Relaxed point defects in ZnCdSSe (I212121)

Each is one defect in a periodic cell, named by the atoms that it adds and removes. Nearby atoms may have rearranged, and its site needn't be the most stable one. Unless it was free, the lattice is the bulk crystal's, which may come from another functional.

Cd in place of one S atom (Cd13S11Se12Zn12, charge -2), loosely relaxed in r2SCAN+rVV10:
48
Lattice="8.6606 2.8812 5.6616 8.6606 -2.8812 -5.6616 0 11.5247 0" pbc="T T T"
Zn 8.7 1.424 -4.185
Zn 8.52 6.83 -4.131
S 7.181 0.269 -2.861
S 9.928 2.883 -2.832
S 7.176 5.487 -2.812
Cd 9.504 8.635 -2.833
Cd 11.811 7.481 -2
Zn 14.541 4.228 -1.512
Zn 8.698 4.344 -1.48
Cd 5.821 7.216 -1.498
Zn 2.893 10.116 -1.53
Zn 14.394 10.149 -1.46
Zn 8.526 10.451 -1.541
Cd 11.504 1.431 -1.444
Cd 5.659 1.645 -1.423
Zn 2.801 4.275 -1.386
Se 10.264 5.742 -0.265
Se 15.958 5.578 -0.073
Se 1.404 8.749 -0.131
Se 4.353 11.38 -0.056
Se 13.007 3.046 0
Se 4.348 5.595 -0.003
Se 13.023 8.788 0.047
Se 7.243 8.864 -0.022
Se 15.905 11.306 0.012
Se 7.298 3.059 0.062
Se 10.067 11.416 0.124
Se 1.601 2.907 0.255
Cd 8.761 7.178 1.314
Zn 11.459 4.376 1.377
Cd 14.318 6.99 1.409
Cd 2.844 7.214 1.439
Zn 5.727 10.018 1.446
Cd 14.48 1.423 1.489
Zn 5.881 4.404 1.504
Zn 11.556 10.046 1.52
Cd 8.645 1.436 1.644
Cd 3.139 1.167 1.991
S 10.293 2.956 2.832
S 7.236 5.759 2.828
S 12.635 5.763 2.827
S 4.608 8.461 2.779
S 10.289 8.566 2.819
S 6.905 11.523 2.825
S 12.823 11.521 2.826
S 4.604 3.062 2.877
Cd 8.642 10.085 4.009
Cd 8.763 4.343 4.339

Cd in place of one S atom (Cd13S11Se12Zn12, charge +1, atomic moments summing to 0.5 μB), relaxed in r2SCAN+rVV10:
48
Lattice="8.6606 2.8812 5.6616 8.6606 -2.8812 -5.6616 0 11.5247 0" pbc="T T T"
Zn 8.587 6.773 -4.295
Zn 8.627 1.503 -4.157
S 7.286 0.109 -2.851
S 9.936 2.879 -2.833
S 7.282 5.649 -2.818
Cd 9.828 8.643 -2.839
Cd 11.56 1.498 -1.457
Zn 2.875 4.341 -1.516
Zn 8.629 4.261 -1.512
Zn 14.496 4.275 -1.493
Cd 11.682 6.933 -1.502
Cd 5.767 7.22 -1.48
Zn 2.89 10.102 -1.517
Zn 14.475 10.078 -1.455
Cd 5.665 1.467 -1.427
Zn 8.59 10.496 -1.379
Se 1.49 8.68 -0.118
Se 12.906 8.797 -0.098
Se 7.293 8.861 -0.104
Se 7.207 3.015 0.007
Se 1.41 3.102 0.013
Se 13.02 3.071 0.019
Se 10.072 5.543 -0.023
Se 4.359 5.567 -0.021
Se 15.868 5.626 -0.018
Se 15.957 11.3 0.1
Se 4.247 11.363 0.089
Se 10.146 11.484 0.107
Cd 8.674 7.214 1.425
Cd 14.325 7.171 1.414
Cd 14.43 1.418 1.476
Cd 3.034 1.714 1.476
Zn 11.537 4.314 1.505
Zn 5.84 4.365 1.489
Cd 2.9 7.142 1.455
Zn 5.813 10.082 1.451
Zn 11.557 10.076 1.504
Cd 8.639 1.499 1.571
S 4.615 8.538 2.731
S 7.118 5.762 2.83
S 12.765 5.765 2.828
S 10.291 8.62 2.778
S 7.017 11.523 2.829
S 12.818 11.525 2.83
S 10.289 2.91 2.867
S 4.615 2.984 2.924
Cd 8.639 10.021 4.083
Cd 8.673 4.306 4.229

Cd in place of one S atom (Cd13S11Se12Zn12, charge +3, atomic moments summing to 0.5 μB), relaxed in r2SCAN+rVV10:
48
Lattice="8.6606 2.8812 5.6616 8.6606 -2.8812 -5.6616 0 11.5247 0" pbc="T T T"
Zn 8.343 6.816 -4.536
Zn 8.653 1.478 -4.153
S 7.319 0.024 -2.901
S 9.923 2.876 -2.835
S 7.346 5.773 -2.764
Cd 9.097 7.667 -1.777
Cd 5.749 1.465 -1.504
Cd 11.553 1.486 -1.494
Zn 8.64 4.213 -1.498
Zn 2.839 4.319 -1.46
Zn 14.52 4.3 -1.477
Cd 5.558 7.213 -1.49
Zn 2.842 10.126 -1.539
Zn 14.49 10.105 -1.539
Cd 11.957 6.962 -1.298
Zn 8.321 10.514 -1.204
Se 1.391 3.037 0.031
Se 7.199 3.032 0.008
Se 12.982 3.102 -0.03
Se 4.318 5.545 0.026
Se 10.065 5.624 -0.038
Se 15.892 5.63 0.016
Se 7.203 8.74 -0.022
Se 1.509 8.791 0
Se 13.025 8.879 -0.002
Se 4.357 11.293 -0.013
Se 10.144 11.365 -0.019
Se 15.854 11.405 0.015
Cd 3.261 1.747 1.182
Cd 14.337 1.448 1.46
Cd 8.695 1.462 1.462
Zn 11.603 4.316 1.531
Zn 5.829 4.363 1.514
Cd 2.888 7.146 1.491
Cd 14.366 7.156 1.456
Zn 11.511 10.057 1.512
Cd 8.68 7.191 1.628
Zn 5.782 10.158 1.581
S 4.615 8.55 2.744
S 10.281 2.911 2.797
S 7.1 11.541 2.836
S 12.737 11.553 2.796
S 4.569 2.953 2.884
S 7.087 5.737 2.869
S 12.776 5.787 2.855
S 10.29 8.647 2.852
Cd 8.7 4.285 4.186
Cd 8.686 10.076 4.189

Cd in place of one S atom (Cd13S11Se12Zn12, charge -1, atomic moments summing to 0.5 μB), relaxed in r2SCAN+rVV10:
48
Lattice="8.6606 2.8812 5.6616 8.6606 -2.8812 -5.6616 0 11.5247 0" pbc="T T T"
Zn 8.363 6.95 -4.286
Zn 8.736 1.39 -4.173
S 7.238 0.183 -2.843
S 9.935 2.883 -2.833
S 7.234 5.577 -2.826
Cd 9.491 8.641 -2.833
Cd 11.856 7.575 -1.886
Cd 11.519 1.417 -1.473
Cd 5.709 1.644 -1.469
Zn 14.534 4.247 -1.518
Zn 8.737 4.38 -1.494
Cd 5.763 7.204 -1.516
Zn 2.875 10.136 -1.532
Zn 14.387 10.137 -1.502
Zn 2.826 4.253 -1.351
Zn 8.367 10.336 -1.379
Se 10.279 5.805 -0.274
Se 1.408 8.814 -0.061
Se 4.426 11.349 -0.113
Se 15.842 11.397 -0.062
Se 13.003 3.04 -0.028
Se 7.305 3.096 0.021
Se 15.962 5.544 -0.034
Se 4.337 5.602 0.016
Se 7.177 8.772 0.053
Se 13.091 8.816 0.106
Se 10.075 11.353 0.054
Se 1.615 2.842 0.269
Zn 11.486 4.383 1.34
Cd 8.788 7.168 1.375
Cd 14.426 1.438 1.506
Zn 5.869 4.389 1.499
Cd 14.372 6.996 1.457
Cd 2.856 7.228 1.465
Zn 5.718 10.024 1.494
Zn 11.538 10.024 1.527
Cd 8.65 1.429 1.55
Cd 3.194 1.069 1.881
S 10.29 2.942 2.776
S 4.573 3.005 2.826
S 7.207 5.758 2.822
S 12.649 5.76 2.823
S 4.568 8.517 2.831
S 6.958 11.522 2.825
S 12.78 11.523 2.825
S 10.288 8.579 2.88
Cd 8.648 10.092 4.103
Cd 8.789 4.359 4.277

Cd in place of one Se atom (Cd13S12Se11Zn12, charge +2), relaxed in r2SCAN+rVV10:
48
Lattice="8.6606 2.8812 5.6616 8.6606 -2.8812 -5.6616 0 11.5247 0" pbc="T T T"
Zn 8.639 7.199 -4.151
Zn 8.357 1.669 -3.812
S 7.35 -0.055 -2.79
S 9.957 2.898 -2.804
S 7.37 5.757 -2.834
S 9.895 8.643 -2.811
Zn 3.207 4.528 -1.858
Zn 14.399 4.286 -1.511
Zn 8.661 4.368 -1.49
Cd 5.758 7.179 -1.461
Cd 11.564 7.202 -1.474
Zn 2.879 10.07 -1.506
Zn 14.435 10.083 -1.499
Cd 5.778 1.44 -1.402
Cd 11.545 1.424 -1.435
Zn 8.656 10.066 -1.44
Se 15.981 5.503 -0.07
Se 12.989 3.043 0
Se 7.255 3.052 0.004
Cd 1.444 3.273 -0.019
Se 4.264 5.534 0.026
Se 10.109 5.613 -0.012
Se 1.433 8.845 0.012
Se 7.175 8.806 0.002
Se 13.015 8.8 -0.001
Se 10.11 11.331 0.013
Se 4.307 11.35 0.002
Se 15.865 11.371 0.022
Zn 11.533 4.329 1.449
Cd 8.64 7.2 1.421
Cd 14.534 7.186 1.375
Cd 8.676 1.413 1.477
Cd 14.376 1.421 1.485
Zn 5.791 4.286 1.481
Cd 2.879 7.254 1.47
Zn 5.775 10.083 1.518
Zn 11.572 10.08 1.485
Cd 2.959 1.305 1.624
S 4.485 2.893 2.825
S 10.31 2.891 2.818
S 12.903 5.718 2.752
S 7.041 5.766 2.815
S 4.512 8.639 2.836
S 10.254 8.631 2.806
S 7.039 11.528 2.836
S 12.802 11.496 2.854
Cd 8.548 4.169 4.028
Cd 8.688 10.141 4.179

Cd in place of one Se atom (Cd13S12Se11Zn12, charge +4), relaxed in r2SCAN+rVV10:
48
Lattice="8.6606 2.8812 5.6616 8.6606 -2.8812 -5.6616 0 11.5247 0" pbc="T T T"
Zn 8.691 7.194 -4.134
Zn 8.341 1.715 -3.735
S 7.37 -0.044 -2.8
S 9.971 2.895 -2.794
S 7.44 5.777 -2.774
S 9.919 8.645 -2.807
Zn 3.321 4.564 -1.815
Zn 8.694 4.334 -1.47
Zn 14.266 4.279 -1.496
Cd 11.541 7.159 -1.501
Zn 2.899 10.063 -1.478
Zn 8.672 10.07 -1.491
Cd 5.828 1.412 -1.358
Cd 11.501 1.429 -1.399
Cd 5.782 7.162 -1.425
Zn 14.454 10.082 -1.443
Se 7.305 3.033 0.032
Se 12.988 3.004 0.038
Se 10.185 5.532 -0.008
Se 15.89 5.575 0.01
Se 13.008 8.745 -0.021
Se 1.471 8.849 0.04
Se 7.138 8.891 -0.037
Se 10.099 11.287 0.022
Se 4.312 11.362 0.007
Se 4.293 5.548 0.082
Se 15.848 11.34 0.102
Cd 8.681 7.24 1.086
Zn 5.728 4.145 1.412
Zn 11.722 10.205 1.377
Cd 8.726 1.388 1.48
Cd 14.383 1.429 1.538
Zn 11.601 4.322 1.506
Cd 2.869 7.24 1.492
Zn 5.754 10.105 1.531
Cd 14.464 7.332 1.573
Cd 3.129 1.207 1.805
S 10.355 2.869 2.825
S 12.936 5.706 2.818
S 7.091 5.8 2.81
S 4.511 8.637 2.82
S 10.258 8.596 2.849
S 7.014 11.573 2.816
S 4.514 2.926 2.92
S 12.823 11.477 2.9
Cd 8.382 3.859 3.869
Cd 8.822 7.052 4.181
Cd 8.631 10.313 4.213

Cd in place of one Se atom (Cd13S12Se11Zn12, charge -2), loosely relaxed in r2SCAN+rVV10:
48
Lattice="8.6606 2.8812 5.6616 8.6606 -2.8812 -5.6616 0 11.5247 0" pbc="T T T"
Zn 8.579 7.132 -4.194
Zn 9.223 0.898 -3.352
S 7.343 5.686 -2.851
S 9.981 3.019 -2.681
S 9.785 8.473 -2.724
S 7.235 -0.025 -2.561
Zn 2.874 4.475 -1.758
Cd 11.749 1.486 -1.588
Zn 14.528 4.332 -1.557
Zn 14.384 10.125 -1.637
Cd 5.822 7.213 -1.492
Cd 11.553 7.169 -1.462
Zn 2.948 10.089 -1.489
Zn 8.645 4.387 -1.413
Zn 8.581 9.953 -1.396
Cd 5.577 1.474 -1.29
Cd 1.081 3.842 -0.207
Se 10.153 11.417 -0.196
Se 4.407 5.576 -0.058
Se 13.073 8.771 -0.064
Se 15.842 11.292 -0.072
Se 7.216 3.049 0.023
Se 13.081 3.077 -0.005
Se 16.058 5.445 -0.032
Se 1.428 8.788 -0.038
Se 10.091 5.632 0.089
Se 7.15 8.781 0.143
Se 4.056 11.481 0.189
Cd 1.961 1.644 1.245
Zn 11.673 10.249 1.296
Cd 8.687 1.37 1.399
Cd 14.564 1.458 1.439
Cd 2.89 7.134 1.389
Cd 14.54 7.069 1.355
Zn 11.568 4.288 1.484
Zn 5.638 10.16 1.493
Zn 5.795 4.319 1.569
Cd 8.653 7.179 1.644
S 4.419 2.79 2.642
S 10.346 8.885 2.555
S 10.341 2.752 2.718
S 12.848 5.782 2.757
S 4.478 8.602 2.817
S 7.045 11.515 2.786
S 12.901 11.566 2.801
S 7.123 5.635 2.945
Cd 8.682 10.039 4.115
Cd 9.116 4.235 4.457

Cd in place of one Se atom (Cd13S12Se11Zn12, charge -4), loosely relaxed in r2SCAN+rVV10:
48
Lattice="8.6606 2.8812 5.6616 8.6606 -2.8812 -5.6616 0 11.5247 0" pbc="T T T"
Zn 8.502 1.291 -4.178
Zn 8.597 7.189 -4.143
S 9.804 3.008 -2.846
S 7.36 5.772 -2.793
S 9.824 8.607 -2.794
S 7.227 0.006 -2.672
Cd 11.541 1.486 -1.772
Zn 3.07 4.473 -1.796
Zn 14.352 10.102 -1.693
Zn 14.316 4.39 -1.596
Zn 2.937 10.054 -1.561
Cd 5.585 1.506 -1.389
Zn 8.688 4.407 -1.387
Cd 11.355 7.156 -1.383
Cd 5.977 7.457 -1.409
Zn 8.542 10.023 -1.416
Se 10.084 -0.014 -0.189
Se 4.416 5.795 -0.176
Se 12.903 8.878 -0.154
Se 12.884 3.056 -0.088
Cd 1.574 3.523 -0.108
Se 15.794 5.687 -0.13
Se 1.379 8.846 -0.06
Se 7.145 3.09 -0.001
Se 4.387 11.191 0.021
Se 15.71 11.208 0.013
Se 9.93 5.699 0.26
Se 7.532 8.639 0.275
Cd 2.551 1.364 1.046
Cd 14.491 7.386 1.289
Zn 11.599 10.342 1.308
Cd 8.662 1.487 1.427
Cd 14.477 1.566 1.356
Zn 5.589 4.371 1.429
Cd 2.819 7.171 1.383
Zn 5.883 9.938 1.444
Zn 11.504 4.307 1.471
S 4.371 2.766 2.629
S 12.98 5.792 2.587
S 10.412 8.911 2.58
S 10.295 2.814 2.814
S 4.339 8.713 2.793
S 7.054 11.527 2.758
S 12.93 11.595 2.759
S 6.724 5.676 2.873
Cd 9.221 6.419 2.894
Cd 8.729 10.025 4.053
Cd 8.915 4.221 4.771

Cd in place of one Se atom (Cd13S12Se11Zn12, charge +1, atomic moments summing to 0.5 μB), relaxed in r2SCAN+rVV10:
48
Lattice="8.6606 2.8812 5.6616 8.6606 -2.8812 -5.6616 0 11.5247 0" pbc="T T T"
Zn 8.643 7.208 -4.168
Zn 8.57 1.482 -3.745
S 7.358 5.771 -2.836
S 9.879 8.59 -2.754
S 7.287 -0.062 -2.714
S 9.956 2.963 -2.732
Zn 3.029 4.394 -1.931
Cd 11.56 1.444 -1.454
Zn 14.448 4.291 -1.509
Cd 5.681 7.117 -1.457
Zn 2.903 10.091 -1.484
Zn 14.529 10.13 -1.482
Cd 5.708 1.428 -1.358
Zn 8.636 4.402 -1.448
Cd 11.589 7.22 -1.43
Zn 8.602 10.018 -1.44
Se 16.013 11.462 -0.059
Se 13.025 3.036 -0.007
Se 7.223 3.052 0.009
Cd 1.44 3.311 -0.02
Se 4.152 5.445 -0.028
Se 16.088 5.402 -0.02
Se 10.108 5.626 0.032
Se 1.442 8.818 0.007
Se 7.08 8.799 -0.002
Se 13.105 8.813 0.006
Se 10.102 11.324 -0.043
Se 4.183 11.443 0.105
Cd 14.446 1.39 1.445
Zn 11.55 4.286 1.448
Cd 14.607 7.123 1.359
Cd 8.595 7.228 1.426
Zn 11.61 10.122 1.431
Cd 8.662 1.392 1.451
Zn 5.725 4.275 1.468
Cd 2.893 7.228 1.475
Zn 5.703 10.12 1.519
Cd 2.757 1.505 1.685
S 12.932 5.702 2.702
S 6.983 5.763 2.749
S 10.256 8.696 2.71
S 10.32 2.827 2.769
S 7.046 11.506 2.837
S 12.822 11.523 2.839
S 4.517 2.88 2.87
S 4.505 8.635 2.862
Cd 8.753 4.398 3.965
Cd 8.688 10.097 4.185

Cd in place of one Se atom (Cd13S12Se11Zn12, charge +3, atomic moments summing to 0.5 μB), relaxed in r2SCAN+rVV10:
48
Lattice="8.6606 2.8812 5.6616 8.6606 -2.8812 -5.6616 0 11.5247 0" pbc="T T T"
Zn 8.671 7.199 -4.153
Zn 8.36 1.686 -3.793
S 7.353 -0.047 -2.817
S 9.96 2.896 -2.806
S 7.411 5.773 -2.813
S 9.912 8.656 -2.827
Zn 3.227 4.49 -1.755
Zn 14.332 4.285 -1.528
Zn 8.682 4.355 -1.488
Cd 11.539 7.183 -1.485
Zn 2.895 10.049 -1.505
Zn 8.663 10.078 -1.484
Zn 14.438 10.101 -1.466
Cd 5.809 1.439 -1.397
Cd 11.515 1.428 -1.41
Cd 5.763 7.16 -1.449
Se 15.922 5.575 -0.056
Se 12.986 3.037 0.008
Se 7.269 3.063 0.009
Se 10.13 5.587 -0.004
Se 1.453 8.845 0.017
Se 7.158 8.848 -0.041
Se 12.995 8.784 -0.012
Se 10.094 11.309 0.021
Se 4.305 11.365 -0.022
Se 4.296 5.54 0.071
Se 15.856 11.358 0.062
Cd 8.628 7.224 1.276
Cd 8.675 1.412 1.462
Cd 14.364 1.423 1.497
Zn 5.811 4.26 1.497
Zn 11.562 4.333 1.472
Cd 2.875 7.242 1.473
Cd 14.468 7.285 1.502
Zn 5.756 10.087 1.491
Zn 11.603 10.107 1.46
Cd 3.091 1.238 1.74
S 10.346 2.852 2.792
S 12.908 5.719 2.784
S 7.101 5.8 2.843
S 4.503 8.648 2.819
S 10.23 8.602 2.844
S 6.995 11.563 2.806
S 4.506 2.929 2.877
S 12.81 11.471 2.861
Cd 8.569 4.018 4.025
Cd 8.655 10.261 4.152
Cd 9.167 6.803 4.618

Cd in place of one Se atom (Cd13S12Se11Zn12, charge -1, atomic moments summing to 0.5 μB), loosely relaxed in r2SCAN+rVV10:
48
Lattice="8.6606 2.8812 5.6616 8.6606 -2.8812 -5.6616 0 11.5247 0" pbc="T T T"
Zn 8.625 7.174 -4.199
Cd 10.934 -1.062 -4.12
Zn 9.172 0.893 -3.324
S 7.37 5.73 -2.852
S 9.973 2.981 -2.688
S 9.835 8.536 -2.749
S 7.23 -0.056 -2.557
Zn 2.843 4.347 -1.826
Zn 14.53 4.34 -1.554
Zn 14.476 10.12 -1.558
Cd 11.712 1.496 -1.493
Cd 5.747 7.149 -1.486
Zn 2.928 10.103 -1.478
Zn 8.65 4.394 -1.427
Cd 11.571 7.217 -1.444
Zn 8.568 9.928 -1.382
Cd 5.59 1.463 -1.303
Cd 1.065 3.672 -0.181
Se 4.269 5.512 -0.089
Se 10.147 11.364 -0.141
Se 15.956 11.382 -0.086
Se 7.214 3.05 0.005
Se 13.104 3.081 0.007
Se 16.137 5.385 -0.041
Se 1.433 8.781 -0.035
Se 13.13 8.773 -0.016
Se 10.105 5.635 0.064
Se 7.061 8.789 0.1
Se 4.007 11.544 0.189
Cd 8.68 1.376 1.396
Cd 14.549 1.424 1.444
Cd 14.634 7.05 1.356
Cd 2.895 7.158 1.425
Zn 11.669 10.184 1.358
Zn 5.726 4.301 1.48
Zn 11.578 4.287 1.462
Cd 8.598 7.194 1.536
Zn 5.601 10.196 1.496
S 10.306 8.794 2.585
S 10.337 2.772 2.715
S 12.893 5.76 2.711
S 4.471 2.817 2.759
S 7.017 5.677 2.811
S 4.48 8.628 2.836
S 7.045 11.514 2.784
S 12.877 11.564 2.815
Cd 8.676 10.047 4.11
Cd 8.959 4.363 4.159

Cd in place of one Se atom (Cd13S12Se11Zn12, charge -3, atomic moments summing to 0.5 μB), relaxed in r2SCAN+rVV10:
48
Lattice="8.6606 2.8812 5.6616 8.6606 -2.8812 -5.6616 0 11.5247 0" pbc="T T T"
Zn 8.543 7.183 -4.176
Zn 8.711 1.477 -3.993
S 7.323 5.758 -2.814
S 9.782 8.558 -2.771
S 7.316 0.041 -2.721
S 9.876 3.109 -2.73
Zn 2.939 4.582 -1.871
Cd 11.573 1.504 -1.697
Zn 14.326 10.123 -1.687
Zn 14.356 4.39 -1.593
Zn 2.991 10.027 -1.569
Cd 5.637 1.476 -1.438
Cd 11.397 7.186 -1.374
Cd 5.916 7.368 -1.381
Zn 8.524 10.006 -1.41
Zn 8.632 4.474 -1.337
Se 10.095 -0.052 -0.203
Cd 1.448 3.496 -0.164
Se 12.943 3.075 -0.068
Se 15.87 5.615 -0.08
Se 4.31 5.713 -0.146
Se 1.392 8.863 -0.065
Se 12.957 8.866 -0.11
Se 15.779 11.288 -0.087
Se 7.127 3.091 -0.001
Se 4.325 11.283 0.028
Se 9.948 5.73 0.26
Se 7.443 8.646 0.253
Cd 2.421 1.37 1.161
Cd 14.471 7.27 1.319
Zn 11.629 10.345 1.311
Cd 8.612 1.42 1.374
Cd 14.544 1.564 1.353
Zn 5.576 4.342 1.441
Zn 11.523 4.316 1.443
Cd 2.84 7.234 1.405
Zn 5.834 9.992 1.42
S 10.329 8.957 2.535
S 4.299 2.757 2.612
S 10.363 2.696 2.681
S 12.892 5.8 2.673
S 12.986 11.579 2.747
Cd 9.162 6.414 2.821
S 4.374 8.732 2.817
S 7.018 11.536 2.768
S 6.729 5.641 2.887
Cd 8.689 10.063 4.082
Cd 9.192 4.01 4.597

Zn in place of one S atom (Cd12S11Se12Zn13, charge +4), relaxed in r2SCAN+rVV10:
48
Lattice="8.6606 2.8812 5.6616 8.6606 -2.8812 -5.6616 0 11.5247 0" pbc="T T T"
Zn 8.339 6.85 -4.578
Zn 8.67 1.475 -4.176
S 7.317 0.044 -2.944
S 9.982 2.847 -2.886
S 7.378 5.797 -2.793
Zn 8.686 4.102 -1.556
Zn 14.517 10.115 -1.565
Zn 2.831 10.153 -1.551
Cd 5.784 1.495 -1.528
Cd 11.59 1.465 -1.519
Zn 14.545 4.324 -1.464
Cd 5.418 7.305 -1.533
Zn 2.851 4.342 -1.439
Zn 8.318 10.55 -1.253
Cd 12.032 6.886 -1.205
Zn 8.393 6.965 -1.122
Se 12.959 3.142 -0.065
Se 10.058 5.644 -0.067
Se 7.24 8.748 -0.082
Se 4.406 11.29 -0.061
Se 10.149 11.361 -0.076
Se 1.413 3.042 0.021
Se 7.226 3.051 -0.005
Se 4.365 5.561 0.011
Se 15.92 5.662 0.013
Se 1.538 8.841 0.024
Se 13.034 8.901 -0.027
Se 15.85 11.427 -0.006
Cd 3.33 1.769 1.12
Cd 8.719 1.455 1.419
Cd 14.343 1.492 1.409
Cd 14.326 7.137 1.418
Zn 5.869 4.381 1.508
Cd 2.91 7.154 1.463
Zn 11.503 10.074 1.46
Zn 11.686 4.241 1.623
Zn 5.71 10.213 1.644
Cd 8.73 7.246 1.779
S 4.625 8.543 2.74
S 12.696 11.627 2.71
S 10.259 2.918 2.789
S 7.122 11.549 2.81
S 4.606 2.96 2.851
S 7.101 5.76 2.875
S 12.775 5.811 2.863
S 10.342 8.713 2.886
Cd 8.71 4.3 4.19
Cd 8.71 10.137 4.206

Zn in place of one S atom (Cd12S11Se12Zn13, charge -2), relaxed in r2SCAN+rVV10:
48
Lattice="8.6606 2.8812 5.6616 8.6606 -2.8812 -5.6616 0 11.5247 0" pbc="T T T"
Zn 8.693 1.44 -4.194
Zn 8.621 6.876 -3.982
Cd 11.647 -1.634 -3.562
S 7.188 0.264 -2.866
S 9.943 2.881 -2.836
S 7.189 5.494 -2.804
Zn 9.526 8.649 -2.837
Cd 11.64 7.397 -2.104
Zn 8.615 10.407 -1.68
Zn 14.539 4.247 -1.523
Zn 8.692 4.316 -1.472
Cd 5.829 7.219 -1.491
Zn 2.918 10.118 -1.49
Cd 11.525 1.441 -1.439
Cd 5.639 1.59 -1.399
Zn 2.805 4.28 -1.409
Zn 14.418 10.117 -1.421
Se 10.243 5.707 -0.227
Se 15.941 5.596 -0.067
Se 1.406 8.762 -0.098
Se 7.271 8.89 -0.072
Se 13.02 3.057 -0.001
Se 4.358 5.584 -0.011
Se 12.948 8.747 -0.034
Se 4.29 11.422 0.029
Se 7.278 3.043 0.056
Se 15.936 11.273 0.063
Se 10.068 11.407 0.085
Se 1.58 2.932 0.222
Cd 8.746 7.204 1.311
Zn 11.469 4.358 1.405
Cd 14.302 7.049 1.387
Cd 2.864 7.204 1.427
Zn 5.751 10.037 1.414
Cd 14.493 1.421 1.475
Zn 5.876 4.391 1.511
Zn 11.577 10.059 1.484
Cd 8.655 1.431 1.611
S 10.292 2.929 2.844
S 7.234 5.76 2.825
S 12.664 5.762 2.826
S 4.622 8.484 2.752
S 10.295 8.594 2.809
S 6.937 11.521 2.822
S 12.828 11.529 2.826
S 4.629 3.039 2.908
Cd 8.652 10.09 4.039
Cd 8.744 4.32 4.342

Zn in place of one S atom (Cd12S11Se12Zn13, charge -4), relaxed in r2SCAN+rVV10:
48
Lattice="8.6606 2.8812 5.6616 8.6606 -2.8812 -5.6616 0 11.5247 0" pbc="T T T"
Zn 8.685 1.468 -4.254
Zn 8.518 7.193 -4.075
Cd 11.046 9.682 -3.495
S 7.229 0.253 -2.879
S 9.938 2.847 -2.826
S 7.253 5.505 -2.845
Zn 9.388 8.12 -2.138
Zn 8.88 10.409 -1.993
Cd 11.717 7.425 -1.676
Cd 11.564 1.382 -1.466
Zn 14.532 4.207 -1.546
Zn 8.688 4.298 -1.473
Zn 2.809 4.354 -1.484
Cd 5.94 7.218 -1.465
Zn 14.368 10.181 -1.536
Zn 2.932 10.058 -1.379
Cd 5.603 1.44 -1.318
Se 15.917 5.603 -0.111
Se 15.884 11.391 -0.075
Se 7.222 3.02 0.039
Se 13.05 2.991 0.001
Se 10.229 5.478 -0.025
Se 4.354 5.631 -0.024
Se 1.367 8.806 0.036
Se 7.212 9.012 -0.048
Se 1.567 3.028 0.105
Se 13.16 8.842 0.14
Se 10.078 11.377 0.058
Se 4.132 11.459 0.176
Cd 8.74 7.268 1.188
Cd 14.495 1.399 1.534
Zn 11.498 4.169 1.521
Zn 5.789 4.343 1.523
Cd 14.344 6.952 1.501
Cd 2.864 7.218 1.492
Zn 5.649 10.04 1.473
Zn 11.601 10.112 1.495
Cd 8.638 1.403 1.563
S 4.469 2.914 2.746
S 7.192 5.779 2.735
S 10.277 8.642 2.749
S 6.926 11.523 2.836
S 10.277 2.803 2.925
S 12.668 5.684 2.873
S 4.561 8.51 2.869
S 12.85 11.519 2.903
Cd 8.685 10.148 4.072
Cd 8.761 4.407 4.243

Zn in place of one S atom (Cd12S11Se12Zn13, charge +1, atomic moments summing to 0.5 μB), relaxed in r2SCAN+rVV10:
48
Lattice="8.6606 2.8812 5.6616 8.6606 -2.8812 -5.6616 0 11.5247 0" pbc="T T T"
Zn 8.623 1.5 -4.154
Zn 8.649 6.849 -4.247
S 7.29 0.101 -2.847
S 9.935 2.881 -2.832
S 7.305 5.678 -2.828
Zn 9.784 8.646 -2.825
Cd 11.62 6.998 -1.569
Zn 2.876 4.319 -1.5
Zn 8.63 4.275 -1.514
Zn 14.484 4.288 -1.503
Cd 5.767 7.22 -1.474
Zn 2.888 10.104 -1.521
Zn 8.645 10.432 -1.457
Cd 5.675 1.463 -1.417
Cd 11.557 1.5 -1.449
Zn 14.475 10.073 -1.448
Se 1.495 8.7 -0.097
Se 12.896 8.789 -0.106
Se 7.302 8.867 -0.113
Se 7.211 3.024 0.01
Se 1.413 3.074 0.041
Se 13.022 3.073 0.015
Se 4.361 5.556 -0.015
Se 10.085 5.566 -0.041
Se 15.868 5.622 -0.02
Se 15.962 11.304 0.106
Se 4.243 11.362 0.094
Se 10.142 11.455 0.083
Cd 8.669 7.214 1.428
Cd 14.338 7.182 1.411
Zn 5.822 10.087 1.45
Cd 14.43 1.421 1.475
Cd 8.65 1.486 1.546
Cd 2.987 1.649 1.521
Zn 5.826 4.343 1.506
Zn 11.547 4.325 1.497
Cd 2.905 7.138 1.454
Zn 11.553 10.068 1.505
S 4.597 8.563 2.734
S 7.106 5.759 2.831
S 12.78 5.765 2.83
S 10.29 8.612 2.797
S 7.028 11.527 2.83
S 12.814 11.524 2.828
S 10.288 2.912 2.851
S 4.587 2.956 2.927
Cd 8.648 10.033 4.101
Cd 8.669 4.304 4.223
